Relaxed structures: P4/nmm ZrSiS(001) on Fd-3m LiGa(100)

8 cells of ZrSiS(001) on 5 of LiGa(100), with [1-10] along [01-3]; the film is strained by −3.2% and −3.2% in the plane and +3.4% along its normal. The learned potential PET-MAD placed the film on the substrate, for up to three pairs of terminations. DFT then relaxed up to 6 Å on each side of the interface, with the rest of the substrate held and the rest of the film rigid, and the same atoms of each slab alone.

The interface (40 Ga, 40 Li, 32 S, 32 Si and 32 Zr atoms), relaxed in r2SCAN+rVV10:
176
Lattice="4.341 8.682 0 -8.682 4.341 0 0 0 43.2" pbc="T T F"
Li -6.506 4.336 7.418
Li -2.165 4.336 7.418
Li -6.506 8.677 7.418
Li -2.165 8.677 7.418
Li 2.176 8.677 7.418
Ga -4.341 2.173 7.836
Ga 0 2.173 7.836
Ga -4.341 6.514 7.836
Ga 0 6.514 7.836
Ga -4.341 10.855 7.836
Ga -8.681 4.341 9.336
Ga -4.34 4.341 9.336
Ga 0.002 4.341 9.336
Ga -4.34 8.682 9.336
Ga 0.002 8.682 9.336
Li -2.169 2.171 9.384
Li -6.51 6.512 9.384
Li -2.169 6.512 9.384
Li 2.172 6.512 9.384
Li -2.169 10.853 9.384
Li -4.338 2.172 10.928
Li 0.003 2.172 10.928
Li -4.338 6.513 10.928
Li 0.003 6.513 10.928
Li -4.338 10.854 10.928
Ga -6.511 4.34 10.957
Ga -2.17 4.34 10.957
Ga 2.171 4.34 10.957
Ga -2.17 8.681 10.957
Ga 2.171 8.681 10.957
Li 0.001 0.001 12.49
Ga -2.17 2.17 12.508
Li -4.34 4.342 12.49
Li 0.001 4.342 12.49
Ga -6.511 6.511 12.508
Ga -2.17 6.511 12.508
Ga 2.171 6.511 12.508
Li -4.34 8.683 12.49
Li 0.001 8.683 12.49
Ga -2.17 10.852 12.508
Li -2.163 4.319 14.043
Ga -4.331 6.529 14.046
Ga 0.022 6.529 14.037
Ga 0.022 2.132 14.069
Li -6.552 4.323 14.102
Li -6.482 8.672 14.069
Li -2.208 8.73 14.098
Li 2.174 8.674 14.062
Ga -4.314 10.848 14.07
Ga -0.038 10.864 14.054
Ga -4.339 4.354 15.545
Li -2.137 6.535 15.544
Li -2.18 2.104 15.604
Ga -0.001 4.294 15.565
Li -6.427 6.517 15.639
Li 2.296 6.519 15.577
Ga -0.017 8.765 15.628
Ga -4.365 8.697 15.728
Ga -4.348 12.958 15.729
Li -2.255 10.862 15.791
Li 0.144 6.526 16.815
Li 0.139 2.146 17.095
Ga -2.176 4.322 17.064
Ga 2.094 4.389 17.223
Li -4.124 6.432 17.151
Li -4.325 2.31 17.253
Ga -6.342 4.395 17.313
Ga -2.2 8.644 17.291
Ga 2.093 8.608 17.296
Li -4.737 10.756 17.643
Ga -1.958 2.178 18.585
Ga -1.631 6.409 18.555
Ga -6.333 6.568 18.648
Ga -2.396 10.927 18.671
Li -0.076 4.174 18.857
Ga 1.543 6.438 18.874
Li -0.097 8.68 18.969
Li 0.068 0.265 19.161
Li -3.711 4.676 19.247
Li -4.209 8.214 19.234
S -2.675 3.182 20.935
S -6.99 5.363 20.974
S -3.733 6.441 21.016
S 2.798 8.619 21.036
S -4.8 9.665 21.025
S -1.547 10.791 20.955
S 0.599 4.265 21.071
S -0.484 7.584 21.081
Zr 1.702 6.45 22.037
Zr -0.484 2.103 22.095
Zr -4.834 4.277 22.128
Zr -1.562 5.364 22.08
Zr -5.91 7.52 22.089
Zr -2.644 8.623 22.14
Zr 0.626 9.708 22.126
Zr -3.728 11.863 22.093
Si 0.068 0.472 24.272
Si -2.099 1.566 24.28
Si 1.148 2.647 24.276
Si -4.275 2.651 24.28
Si -6.451 3.73 24.275
Si -1.022 3.737 24.272
Si -3.186 4.817 24.273
Si 2.235 4.816 24.271
Si -5.363 5.903 24.283
Si 0.07 5.905 24.266
Si -2.103 6.986 24.28
Si 3.323 6.983 24.271
Si -4.279 8.069 24.284
Si 1.158 8.07 24.278
Si -1.013 9.162 24.284
Si -3.189 10.241 24.282
Zr -2.646 3.189 26.488
Zr 0.61 4.275 26.488
Zr -6.987 5.36 26.488
Zr -3.731 6.445 26.488
Zr -0.476 7.53 26.488
Zr 2.78 8.616 26.488
Zr -4.816 9.701 26.488
Zr -1.561 10.786 26.488
S -0.476 2.105 27.434
S -4.817 4.275 27.434
S -1.561 5.36 27.434
S 1.695 6.446 27.434
S -5.902 7.531 27.434
S -2.646 8.616 27.434
S 0.61 9.701 27.434
S -3.731 11.872 27.434
S -2.646 3.186 29.519
S 0.609 4.271 29.519
S -6.987 5.356 29.519
S -3.732 6.442 29.519
S -0.476 7.527 29.519
S 2.78 8.612 29.519
S -4.817 9.697 29.519
S -1.561 10.783 29.519
Zr -0.476 2.1 30.467
Zr -4.817 4.271 30.467
Zr -1.561 5.356 30.467
Zr 1.694 6.441 30.467
Zr -5.902 7.526 30.467
Zr -2.647 8.612 30.467
Zr 0.609 9.697 30.467
Zr -3.732 11.867 30.467
Si 0.069 0.473 32.649
Si -4.272 2.644 32.649
Si -1.016 3.729 32.649
Si 2.24 4.814 32.649
Si -5.357 5.899 32.649
Si -2.102 6.984 32.649
Si 1.154 8.07 32.649
Si -3.187 10.24 32.649
Si -2.103 1.559 32.651
Si 1.153 2.644 32.651
Si -6.444 3.73 32.651
Si -3.188 4.815 32.651
Si 0.068 5.9 32.651
Si 3.324 6.985 32.651
Si -4.273 8.071 32.651
Si -1.017 9.156 32.651
Zr -2.64 3.19 34.834
Zr 0.616 4.275 34.834
Zr -6.981 5.36 34.834
Zr -3.725 6.445 34.834
Zr -0.469 7.531 34.834
Zr 2.786 8.616 34.834
Zr -4.81 9.701 34.834
Zr -1.555 10.786 34.834
S -0.47 2.104 35.849
S -4.811 4.274 35.849
S -1.555 5.359 35.849
S 1.701 6.445 35.849
S -5.896 7.53 35.849
S -2.64 8.615 35.849
S 0.616 9.7 35.849
S -3.725 11.871 35.849

The strained slab of P4/nmm ZrSiS(001) alone (32 S, 32 Si and 32 Zr atoms), relaxed in r2SCAN+rVV10:
96
Lattice="4.341 8.682 0 -8.682 4.341 0 0 0 28" pbc="T T F"
S -2.645 3.18 6.558
S 0.611 4.265 6.558
S -6.986 5.35 6.558
S -3.73 6.435 6.558
S -0.475 7.521 6.558
S 2.781 8.606 6.558
S -4.815 9.691 6.558
S -1.56 10.776 6.558
Zr -0.475 2.094 7.602
Zr -4.816 4.265 7.602
Zr -1.56 5.35 7.602
Zr 1.696 6.435 7.602
Zr -5.901 7.521 7.602
Zr -2.645 8.606 7.602
Zr 0.611 9.691 7.602
Zr -3.73 11.862 7.602
Si 0.068 0.467 9.799
Si -2.102 1.552 9.799
Si -4.273 2.637 9.799
Si 1.153 2.637 9.799
Si -6.443 3.722 9.799
Si -1.017 3.722 9.799
Si -3.188 4.808 9.799
Si 2.239 4.808 9.799
Si -5.358 5.893 9.799
Si 0.068 5.893 9.799
Si -2.102 6.978 9.799
Si 3.324 6.978 9.799
Si -4.273 8.063 9.799
Si 1.153 8.063 9.799
Si -1.017 9.149 9.799
Si -3.188 10.234 9.799
Zr -2.645 3.18 12.014
Zr 0.611 4.265 12.014
Zr -6.986 5.35 12.014
Zr -3.73 6.436 12.014
Zr -0.474 7.521 12.014
Zr 2.781 8.606 12.014
Zr -4.816 9.691 12.014
Zr -1.56 10.777 12.014
S -0.475 2.095 12.96
S -4.816 4.266 12.96
S -1.56 5.351 12.96
S 1.696 6.436 12.96
S -5.901 7.521 12.96
S -2.645 8.607 12.96
S 0.611 9.692 12.96
S -3.73 11.862 12.96
S -2.645 3.176 15.044
S 0.61 4.261 15.044
S -6.986 5.347 15.044
S -3.731 6.432 15.044
S -0.475 7.517 15.044
S 2.781 8.602 15.044
S -4.816 9.688 15.044
S -1.56 10.773 15.044
Zr -0.475 2.091 15.993
Zr -4.816 4.261 15.993
Zr -1.56 5.346 15.993
Zr 1.695 6.431 15.993
Zr -5.901 7.517 15.993
Zr -2.646 8.602 15.993
Zr 0.61 9.687 15.993
Zr -3.731 11.858 15.993
Si 0.07 0.463 18.175
Si -2.102 1.55 18.177
Si -4.271 2.634 18.175
Si 1.154 2.635 18.177
Si -6.443 3.72 18.177
Si -1.015 3.719 18.175
Si -3.187 4.805 18.177
Si 2.241 4.804 18.175
Si -5.356 5.89 18.175
Si 0.069 5.891 18.177
Si -2.101 6.975 18.175
Si 3.325 6.976 18.177
Si -4.272 8.061 18.177
Si 1.155 8.06 18.175
Si -1.016 9.146 18.177
Si -3.186 10.231 18.175
Zr -2.639 3.18 20.359
Zr 0.617 4.265 20.359
Zr -6.98 5.35 20.359
Zr -3.724 6.436 20.359
Zr -0.468 7.521 20.359
Zr 2.787 8.606 20.359
Zr -4.809 9.691 20.359
Zr -1.554 10.777 20.359
S -0.469 2.094 21.374
S -4.81 4.265 21.374
S -1.554 5.35 21.374
S 1.702 6.435 21.374
S -5.895 7.52 21.374
S -2.639 8.605 21.374
S 0.617 9.691 21.374
S -3.725 11.861 21.374
